Relaxed structures: amorphous Ti61Bi22La17 oxide

A learned potential made each cell by melting and quenching, and DFT then relaxed it at 0 K.

A cell of the glass, with its volume free (Bi8La6O65Ti22), relaxed in r2SCAN+rVV10:
101
Lattice="10.9168 0 0 0 10.9168 0 0 0 10.9168" pbc="T T T"
Ti 3.013 2.276 0.212
O 4.756 1.192 0.352
Ti 8.459 4.422 0.4
O 6.67 3.405 0.498
O 6.631 7.458 0.589
O 0.691 7.633 0.837
O 9.466 5.898 0.907
O 8.884 0.959 1.337
Ti 4.11 10.601 1.306
O 2.225 3.419 1.393
O 6.132 10.105 1.448
O 2.611 0.859 1.481
O 3.406 5.983 1.768
Bi 1.384 5.455 1.916
O 8.445 9.27 1.942
O 2.541 9.181 2.009
Ti 6.728 8.381 2.12
O 8.541 3.681 2.226
Ti 7.601 0.079 2.307
O 6.204 5.258 2.272
Bi 0.698 10.474 2.345
Ti 6.408 3.466 2.456
O 0.196 2.277 2.823
Ti 9.387 2.14 3.021
O 4.73 3.02 3.005
O 7.077 1.685 3.053
O 5.127 8 3.067
O 4.272 10.622 3.185
Bi 2.419 2.364 3.375
O 10.795 8.755 3.419
Ti 3.595 8.855 3.552
O 9.386 0.224 3.709
Bi 8.649 5.673 3.693
O 7.826 7.717 3.804
Ti 9.179 9.214 3.835
La 4.466 5.499 3.938
O 10.74 5.972 4.003
O 6.994 10.09 4.04
O 2.107 4.443 4.069
O 1.448 0.162 4.298
O 2.743 7.26 4.253
O 6.769 3.945 4.499
La 5.55 0.971 4.766
O 9.24 2.789 4.818
O 3.517 9.408 5.363
Bi 0.435 4.707 5.556
O 3.46 1.38 5.748
O 5.665 6.683 5.731
O 9.134 9.225 5.718
Ti 7.765 3.65 5.944
O 8.831 5.309 5.917
Bi 6.918 8.604 5.874
Ti 2.281 10.883 5.95
Ti 2.406 7.785 5.965
O 4.18 4.552 6.188
O 1.121 9.063 6.168
La 9.78 0.748 6.279
O 7.227 1.851 6.401
O 1.27 6.371 6.751
O 1.129 1.132 6.912
O 5.774 10.475 6.858
Ti 5.044 5.777 7.187
O 3.644 7.409 7.233
O 6.685 4.63 7.335
Bi 10.442 8.126 7.379
La 3.224 2.901 7.706
O 9.13 3.525 7.671
Ti 6.739 0.759 7.847
O 7.998 7.221 7.794
O 8.333 10.845 7.804
O 2.66 10.37 7.963
Ti 8.323 5.429 8.095
O 1.154 4.055 8.154
O 10.666 10.091 8.199
O 5.27 1.945 8.423
O 3.582 5.194 8.594
Bi 4.412 8.931 8.71
Ti 1.197 0.233 8.786
Ti 1.905 5.932 8.839
Ti 10.49 3.38 8.883
O 10.042 5.693 8.869
O 5.666 6.968 8.903
O 10.548 1.562 8.976
O 0.89 7.688 9.188
O 6.822 9.369 9.455
O 2.18 1.723 9.641
Ti 7.287 7.709 9.648
O 7.243 1.209 9.742
O 7.607 5.389 9.845
O 3.135 7.338 9.944
O 9.191 8.103 10.038
La 9.092 10.648 10.057
Ti 5.807 2.224 10.197
O 4.216 3.435 10.32
O 1.207 5.421 10.428
Ti 10.431 6.789 10.47
O 1.007 10.163 10.451
O 9.701 3.468 10.58
Ti 1.92 8.555 10.758
O 3.679 9.59 10.768
La 4.816 5.707 10.898

A cell of the glass, with its volume free (Bi8La6O65Ti22), relaxed in r2SCAN+rVV10:
101
Lattice="10.9536 0 0 0 10.9536 0 0 0 10.9536" pbc="T T T"
O 8.687 5.356 0.048
Bi 1.871 2.181 0.108
O 6.041 4.112 0.105
O 8.15 10.75 0.104
Ti 9.479 6.99 0.191
Bi 6.937 8.958 0.224
O 3.145 0.542 0.552
Bi 6.932 1.71 0.586
O 5.236 6.994 0.924
O 0.058 0.726 1.055
O 5.68 10.933 1.059
O 10.317 3.428 1.295
Bi 1.784 9.403 1.393
O 8.104 7.593 1.489
O 2.704 3.481 1.635
O 10.489 6.944 1.707
Bi 1.532 5.587 1.774
La 6.718 5.494 1.986
Ti 4.404 0.309 2.375
O 5.109 2.427 2.438
O 2.125 7.516 2.403
O 3.608 9.641 2.576
O 9.73 9.393 2.773
Ti 9.806 2.776 2.919
O 8.851 1.15 3.115
O 2.943 1.328 3.064
O 8.057 3.671 3.136
Ti 9.418 7.638 3.224
Ti 3.605 3.231 3.277
O 2.924 5.116 3.581
O 1.075 10.425 3.565
O 5.706 6.862 3.663
Ti 10.155 10.853 3.741
O 8.258 6.189 3.761
O 5.456 0.123 3.881
O 0.174 1.741 3.953
O 10.296 4.207 4.032
Bi 6.637 2.168 4.188
La 3.576 7.749 4.164
Ti 1.783 0.893 4.47
O 10.73 7.175 4.484
O 5.224 3.965 4.552
O 8.142 8.498 4.672
O 2.597 2.726 4.927
Ti 8.641 4.637 4.93
Ti 6.739 7.295 5.06
La 1.239 4.701 5.241
O 5.352 8.864 5.392
O 1.802 8.814 5.531
O 9.962 10.265 5.517
O 7.891 3.198 5.736
Ti 5.293 10.744 5.736
O 3.38 10.902 5.684
O 7.263 5.655 5.943
O 7.309 10.891 6.032
Ti 0.332 7.88 6.105
O 5.381 1.686 6.279
Ti 5.243 4.78 6.275
O 5.028 6.614 6.324
Ti 8.366 9.461 6.341
O 1.191 0.672 6.388
O 9.842 4.854 6.527
O 3.551 4.458 6.808
O 1.248 6.493 6.764
O 7.118 8.117 7.019
O 9.727 1.882 7.125
Bi 3.131 2.17 7.104
O 9.629 7.807 7.122
Ti 2.404 9.848 7.056
O 1.146 3.482 7.285
Ti 10.67 0.298 7.482
Ti 5.206 8.33 7.489
O 5.319 10.172 7.607
La 7.321 1.837 7.731
Ti 10.292 3.512 7.713
O 3.328 8.407 7.663
O 0.624 9.336 7.754
O 6.048 4.062 7.89
O 9.104 10.208 8.046
La 8.074 6.115 8.113
O 2.766 0.134 8.468
O 8.715 3.902 8.722
La 2.092 5.352 8.713
Ti 10.177 8.593 8.89
O 0.107 0.8 9.172
O 4.411 5.623 9.333
O 5.482 8.014 9.301
O 3.334 3.161 9.494
O 0.148 3.943 9.577
Ti 5.099 3.879 9.57
O 10.616 6.887 9.567
O 5.886 1.853 9.652
O 8.394 7.977 9.776
Bi 4.299 10.569 9.845
O 8.952 2.01 10.365
Ti 9.576 3.728 10.516
Ti 4.152 7.117 10.532
O 10.513 9.389 10.503
Ti 9.985 0.271 10.676
O 3.257 8.8 10.692
O 2.48 6.185 10.904

A cell of the glass, with its volume free (Bi8La6O65Ti22), relaxed in r2SCAN+rVV10:
101
Lattice="11.0309 0 0 0 11.0309 0 0 0 11.0309" pbc="T T T"
O 4.838 3.848 0.12
O 0.178 1.175 0.174
O 9.514 9.88 0.201
Ti 3.101 3.878 0.412
O 5.488 6.671 0.39
O 9.212 6.263 0.727
O 10.425 3.934 0.933
Bi 6.756 2.309 1.047
O 4.07 8.592 1.015
O 2.792 5.64 1.139
O 0.964 8.497 1.217
O 8.851 1.582 1.28
Bi 0.666 6.296 1.398
Ti 1.405 1.533 1.525
O 7.768 8.309 1.504
Ti 4.313 6.62 1.848
Ti 2.559 9.283 1.787
O 2.466 3.087 2.101
Bi 5.982 9.556 2.154
O 1.929 0.022 2.334
Ti 9.706 2.99 2.35
La 7.436 5.977 2.289
Bi 9.436 9.19 2.412
O 7.823 3.542 2.66
O 0.085 1.837 2.831
O 4.931 5.164 2.832
O 5.962 1.274 2.878
O 2.752 7.542 2.867
O 5.638 7.573 3.024
O 3.901 9.912 3.258
O 7.961 10.414 3.328
Bi 3.913 3.108 3.821
O 8.898 7.54 3.816
O 9.935 4.143 3.855
Ti 7.062 0.852 4.271
O 8.858 1.754 4.293
Ti 2.741 10.771 4.295
O 1.396 9.496 4.407
O 2.307 1.546 4.511
O 7.433 5.289 4.64
Ti 2.227 7.818 4.629
Bi 10.491 0.43 4.672
Ti 8.213 3.681 4.767
O 0.973 6.642 4.884
O 2.992 4.565 5.08
Bi 5.401 6.271 5.092
O 6.138 10.805 5.278
O 6.766 2.523 5.438
Ti 8.625 7.853 5.546
La 0.427 4.62 5.656
O 3.713 7.848 5.679
O 6.863 7.793 5.967
O 9.316 9.555 6.038
O 4.081 2.267 6.118
O 3.184 10.73 6.091
O 0.467 1.157 6.376
O 9.219 3.676 6.405
O 9.643 6.578 6.412
Ti 2.324 1.345 6.581
O 5.382 4.596 6.606
La 5.18 9.435 6.843
Ti 3.576 4.204 6.918
Ti 5.664 2.366 7.076
O 1.91 3.163 7.098
O 8.629 0.984 7.199
O 3.118 5.74 7.721
Ti 8.671 2.682 7.842
Ti 9.008 10.266 7.778
O 5.69 0.771 7.914
O 0.317 5.133 8.075
Ti 10.268 6.658 8.1
O 0.94 7.591 8.081
O 7.008 3.21 8.283
O 4.424 3.237 8.429
O 7.362 9.809 8.391
O 2.345 0.834 8.46
O 9.626 8.472 8.631
O 5.682 7.522 8.89
O 10.215 0.03 9.026
Ti 1.899 6.235 8.998
O 8.838 5.879 9.121
O 4.332 9.933 9.126
La 0.896 2.7 9.199
Bi 5.759 4.771 9.338
O 9.601 3.061 9.381
Ti 6.216 10.994 9.593
O 2.926 7.55 9.824
La 0.654 9.148 9.861
Ti 3.366 0.44 9.985
O 2.162 4.497 9.988
O 7.679 0.914 10.149
La 7.876 7.955 10.138
Ti 4.626 8.255 10.111
O 0.404 6.575 10.35
Ti 9.203 4.809 10.615
Ti 9.479 0.579 10.75
O 5.019 0.926 10.662
O 6.183 9.49 10.773
O 2.54 2.038 10.912
O 7.52 4.348 10.999
O 2.456 10.321 11.012

A cell of the glass, with its volume free (Bi8La6O65Ti22), relaxed in r2SCAN+rVV10:
101
Lattice="11.0604 0 0 0 11.0604 0 0 0 11.0604" pbc="T T T"
O 8.501 3.935 0.025
Ti 6.06 7.324 0.032
La 10.562 7.826 0.074
Ti 4.765 10.546 0.41
O 2.038 2.763 0.475
Ti 9.128 0.438 0.573
O 6.2 5.474 0.8
O 7.604 1.316 0.938
O 3.479 0.633 0.955
O 8.336 7.123 1.136
O 1.024 9.545 1.135
Ti 4.462 4.946 1.176
O 3.941 8.951 1.166
Ti 8.205 4.978 1.422
Ti 2.431 7.819 1.611
O 3.244 6.214 1.663
O 4.563 3.131 1.842
O 1.043 1.13 1.99
Ti 2.877 2.113 2.018
O 5.994 7.816 1.98
O 9.823 5.255 2.148
O 5.675 10.588 2.065
O 0.687 7.222 2.193
O 9.604 10.887 2.23
Bi 0.01 3.127 2.449
O 7.41 3.667 2.611
Ti 7.695 7.72 2.774
Ti 4.848 9.054 2.921
Bi 0.557 10.448 3
O 2.068 3.402 3.16
Bi 7.39 0.433 3.305
O 4.9 5.128 3.278
O 2.983 8.629 3.313
Ti 5.836 3.467 3.399
Ti 11.015 6.408 3.65
O 7.425 9.336 3.615
O 2.95 0.865 3.665
O 7.326 6.318 3.823
O 5.617 1.717 3.969
O 9.551 7.428 4.094
O 10.306 2.059 4.229
O 11.057 4.582 4.287
O 5.384 7.906 4.473
O 4.925 10.234 4.555
Ti 5.551 6.011 4.778
O 1.253 6.796 4.849
Ti 4.157 0.894 4.911
O 6.025 4.038 5.2
Ti 9.97 3.396 5.438
La 2.194 4.613 5.401
O 8.684 4.768 5.429
Ti 8.515 6.715 5.573
Ti 6.454 9.265 5.58
La 3.037 8.534 5.679
O 7.276 10.986 5.679
O 3.563 2.585 5.766
O 4.023 6.173 5.753
O 7.975 8.395 6.107
O 1.01 9.923 6.116
O 8.413 2.525 6.428
O 6.775 6.105 6.396
O 3.319 0.052 6.495
Bi 1.28 1.01 6.552
Ti 7.315 4.108 6.649
O 0.12 3.457 6.752
O 5.296 8.855 6.942
O 9.706 6.629 6.973
O 5.792 1.51 7.166
O 9.671 0.228 7.277
Ti 7.938 0.807 7.254
Bi 10.405 9.184 7.263
Ti 4.484 2.901 7.392
O 3.281 4.47 7.631
O 5.873 4.046 7.922
O 2.852 7.648 7.93
La 4.927 6.295 8.102
O 8.341 4.61 8.173
Bi 4.883 10.824 8.226
O 7.283 10.302 8.3
O 0.972 1.496 8.6
Ti 8.938 6.302 8.673
O 3.667 2.131 8.845
O 8.009 1.776 9.009
La 9.968 3.055 9.069
O 9.277 8.179 9.054
O 0.768 9.27 9.131
O 7.145 7.067 9.491
Ti 2.404 8.45 9.45
Bi 2.37 3.747 9.55
Ti 7.729 9.134 9.582
O 10.223 5.763 9.733
O 3.39 9.975 9.895
O 4.556 7.196 10.243
O 5.585 0.612 10.264
Bi 6.609 2.537 10.455
O 4.058 4.533 10.501
La 1.494 0.405 10.63
O 6.291 9.187 10.733
O 1.832 7.405 10.824
O 8.955 9.904 10.756
O 10.348 1.49 10.868

A cell of the glass, with its volume free (Bi8La6O65Ti22), relaxed in r2SCAN+rVV10:
101
Lattice="10.9505 0 0 0 10.9505 0 0 0 10.9505" pbc="T T T"
La 9.412 7.454 0.298
La 4.333 3.501 0.441
O 1.017 8.032 0.648
O 8.503 0.631 0.673
O 10.708 2.529 0.859
O 6.214 5.24 0.976
O 7.341 8.702 1.036
Bi 8.464 2.882 1.193
O 10.312 5.207 1.19
O 4.981 10.287 1.209
O 1.965 5.796 1.345
Ti 5.413 8.419 1.32
Ti 0.854 4.03 1.413
Bi 10.355 0.177 1.603
O 6.038 1.976 1.7
O 3.718 7.875 2.221
Bi 2.686 0.107 2.317
O 2.564 3.5 2.287
Ti 1.826 7.361 2.275
O 8.415 6.677 2.427
O 9.578 9.284 2.48
Ti 6.708 5.605 2.678
Ti 5.876 0.618 2.82
Ti 7.932 8.6 2.804
O 8.052 4.301 2.935
O 6.089 7.484 2.947
O 1.652 9.343 2.98
O 9.234 1.881 3.081
Ti 9.909 5.557 3.098
O 4.827 5.262 3.212
O 0.159 6.971 3.204
O 0.071 3.987 3.28
O 6.958 10.11 3.309
O 1.332 1.344 3.546
Ti 3.274 4.245 3.799
O 4.295 0.175 3.855
O 2.602 6.29 3.901
Ti 4.304 7.014 3.913
Ti 10.81 2.129 4.09
O 4.443 2.888 4.069
O 6.53 1.414 4.427
O 8.592 8.208 4.608
La 10.916 9.105 4.685
O 6.919 5.641 4.83
O 4.461 8.652 4.896
O 9.499 5.536 4.971
O 10.299 0.455 5.058
La 7.863 3.403 5.189
Ti 4.887 1.747 5.42
O 2.529 3.914 5.496
Ti 8.049 6.786 5.623
Bi 7.312 10.334 5.617
O 0.031 2.937 5.743
O 4.504 6.271 5.76
Ti 3.71 10.079 5.761
O 3.147 1.127 6.033
O 1.968 9.547 6.001
Bi 0.65 5.396 6.208
O 6.757 8.172 6.33
O 5.352 0.006 6.385
Ti 1.76 2.28 6.531
O 8.258 1.411 6.585
O 5.615 2.882 6.626
O 0.298 7.632 6.578
Ti 5.103 7.643 6.796
O 9.448 9.737 6.817
Ti 9.898 0.551 6.913
O 8.848 6.717 7.292
O 7.981 4.259 7.371
O 3.889 8.975 7.381
O 0.628 1.133 7.494
La 4.157 4.628 7.57
O 2.327 6.431 7.558
Ti 1.955 8.31 7.551
O 2.229 3.184 7.971
Ti 9.881 8.139 8.043
O 10.775 4.582 8.108
O 5.512 6.578 8.215
O 0.54 9.281 8.445
La 7.061 2.278 8.614
Ti 8.966 5.105 8.608
O 9.257 0.791 8.868
O 8.626 8.824 9.235
O 10.43 6.884 9.271
Bi 0.212 2.724 9.379
O 5.936 4.157 9.444
O 2.519 8.281 9.429
O 6.757 10.938 9.534
O 9.002 3.555 9.713
O 4.653 1.771 9.92
O 7.842 6.09 9.858
Bi 4.62 10.652 9.93
O 3.917 5.363 9.995
Ti 6.004 5.948 9.969
Bi 1.918 6.119 10.027
Ti 8.506 10.54 9.958
Ti 1.193 9.358 10.27
O 1.681 3.792 10.677
O 5.246 7.641 10.738
O 10.307 9.881 10.768
O 2.134 10.746 10.852

A cell of the glass, with its volume free (Bi8La6O65Ti22), relaxed in r2SCAN+rVV10:
101
Lattice="10.9623 0 0 0 10.9623 0 0 0 10.9623" pbc="T T T"
O 10.467 5.963 0.094
O 4.711 5.937 0.182
Ti 4.171 1.497 0.266
O 9.128 8.329 0.543
La 1.306 3.851 0.59
Ti 9.743 1.887 0.798
O 7.351 6.132 0.885
O 7.724 2.526 1.042
Ti 9.062 5.193 0.994
O 3.072 0.329 1.142
O 2.262 6.132 1.088
O 0.573 1.536 1.221
O 7.083 10.693 1.336
Bi 5.032 9.418 1.374
Ti 8.995 9.867 1.365
O 10.007 3.657 1.655
O 3.329 3.787 1.732
Ti 3.964 5.566 1.802
La 0.423 7.555 1.946
O 5.188 1.785 2.052
Ti 7.003 1.268 2.274
O 5.577 7.422 2.323
O 10.576 9.794 2.308
O 9.203 6.33 2.496
Ti 7.447 7.235 2.491
O 9.16 1.151 2.563
O 2.245 8.869 2.761
O 8.05 8.931 2.909
La 1.509 0.194 3.135
O 5.224 4.741 3.086
O 0.79 5.661 3.344
Ti 4.313 3.021 3.437
O 3.504 6.462 3.586
O 4.655 9.676 3.583
Ti 9.881 2.625 3.675
O 0.656 2.613 3.877
O 7.091 0.824 4.05
O 3.19 1.537 4.079
O 7.21 6.544 4.202
Ti 3.37 8.469 4.156
O 8.872 4.014 4.273
Ti 5.394 6.14 4.413
O 2.875 3.986 4.632
Bi 8.674 10.254 4.609
O 5.463 2.65 4.701
Ti 1.886 5.665 4.677
Bi 9.461 6.062 4.996
O 9.484 1.632 5.247
O 1.888 7.495 5.249
La 4.95 0.236 5.426
O 2.895 9.822 5.397
Ti 2.152 2.434 5.466
O 4.73 7.589 5.509
O 1.013 0.731 5.608
O 6.92 9.779 5.631
O 0.483 5.329 5.946
La 7.377 3.064 6.018
O 5.404 5.235 5.955
O 9.261 8.316 6.071
Ti 10.74 1.516 6.732
O 8.267 5.298 6.653
O 3.349 2.11 6.783
Bi 1.531 8.969 6.823
O 0.824 2.973 6.906
O 2.935 5.354 7.125
Ti 4.348 6.486 7.054
Bi 7.417 8.42 7.147
O 6.141 1.358 7.275
O 9.055 2.006 7.651
Ti 0.848 5.062 7.77
O 5.396 9.824 7.776
O 3.303 8.105 7.852
O 10.799 0.213 8.197
O 0.885 6.863 8.299
O 6.961 3.741 8.438
O 8.034 10.256 8.361
O 2.534 10.55 8.443
Bi 3.718 3.417 8.511
O 10.175 4.857 8.474
Ti 8.336 4.987 8.481
Ti 6.381 0.243 8.598
O 5.253 6.413 8.606
Ti 3.95 9.63 8.926
Ti 9.24 0.837 9.008
O 7.866 6.625 9.161
O 1.903 4.425 9.287
Bi 10.107 7.619 9.586
O 7.455 1.338 9.734
O 4.904 0.235 9.973
O 10.18 2.231 10.037
Bi 2.615 6.957 9.968
O 2.762 2.091 10.183
Ti 7.017 3.031 10.255
Ti 6.26 6.715 10.294
O 8.351 4.368 10.39
La 1.246 10.958 10.394
O 5.246 3.006 10.525
O 6.157 8.41 10.516
O 0.889 8.436 10.581
O 3.476 8.913 10.562
O 9.593 0.026 10.912
